Relaxed crystal structures

CdInAlSe4 (I-4), relaxed in r2SCAN+rVV10:
{"group": "I-4", "cell": {"a": 5.928, "c": 10.894}, "sites": [["Cd", "2a", 0, 0, 0], ["In", "2b", 0, 0, 0.5], ["Al", "2c", 0, 0.5, 0.25], ["Se", "8g", 0.2471, 0.2451, 0.3556]]}
